Relaxed structures: Fm-3m PbSe(110) on F-43m ZnS(110)

3 cells of PbSe(110) on 4 of ZnS(110), with [1-1-2] along [1-10]; the film is strained by +0.9% and +0.9% in the plane and −0.7% along its normal. The learned potential PET-MAD placed the film on the substrate, for up to three pairs of terminations. DFT then relaxed up to 6 Å on each side of the interface, with the rest of the substrate held and the rest of the film rigid, and the same atoms of each slab alone.

The strained slab of Fm-3m PbSe(110) alone (33 Pb and 33 Se atoms), relaxed in r2SCAN+rVV10:
66
Lattice="7.595 0 0 0 10.7409 0 0 0 34.56" pbc="T T F"
Pb 3.771 0.753 6.623
Se 1.5 2.356 6.581
Pb 6.302 4.333 6.622
Se 4.031 5.935 6.58
Pb 1.238 7.912 6.622
Se 6.563 9.515 6.582
Pb 0.142 0.633 8.509
Se 5.214 2.414 8.53
Pb 2.674 4.213 8.51
Se 0.151 5.994 8.529
Pb 5.205 7.792 8.508
Se 2.683 9.574 8.529
Pb 3.876 0.679 10.898
Se 1.503 2.353 10.898
Pb 6.407 4.259 10.898
Se 4.035 5.933 10.899
Pb 1.344 7.839 10.898
Se 6.567 9.513 10.898
Pb 0.161 0.617 12.97
Se 5.225 2.408 12.97
Pb 2.693 4.198 12.97
Se 0.161 5.988 12.97
Pb 5.225 7.778 12.97
Se 2.693 9.568 12.97
Pb 3.959 0.617 15.127
Se 1.427 2.408 15.127
Pb 6.491 4.198 15.127
Se 3.959 5.988 15.127
Pb 1.427 7.778 15.127
Se 6.491 9.568 15.127
Pb 0.161 0.617 17.284
Se 5.225 2.408 17.284
Pb 2.693 4.198 17.284
Se 0.161 5.988 17.284
Pb 5.225 7.778 17.284
Se 2.693 9.568 17.284
Pb 3.959 0.617 19.441
Se 1.427 2.408 19.441
Pb 6.491 4.198 19.441
Se 3.959 5.988 19.441
Pb 1.427 7.778 19.441
Se 6.491 9.568 19.441
Pb 0.161 0.617 21.597
Se 5.225 2.408 21.597
Pb 2.693 4.198 21.597
Se 0.161 5.988 21.597
Pb 5.225 7.778 21.597
Se 2.693 9.568 21.597
Pb 3.883 0.673 23.668
Se 1.502 2.353 23.662
Pb 6.415 4.254 23.668
Se 4.034 5.933 23.662
Pb 1.351 7.834 23.668
Se 6.566 9.514 23.662
Se 5.214 2.412 26.035
Se 0.151 5.992 26.035
Se 2.683 9.572 26.035
Pb 0.142 0.632 26.052
Pb 2.674 4.212 26.052
Pb 5.205 7.792 26.052
Pb 3.774 0.749 27.942
Pb 6.305 4.329 27.942
Pb 1.242 7.91 27.942
Se 1.503 2.353 27.98
Se 4.035 5.934 27.98
Se 6.566 9.514 27.98
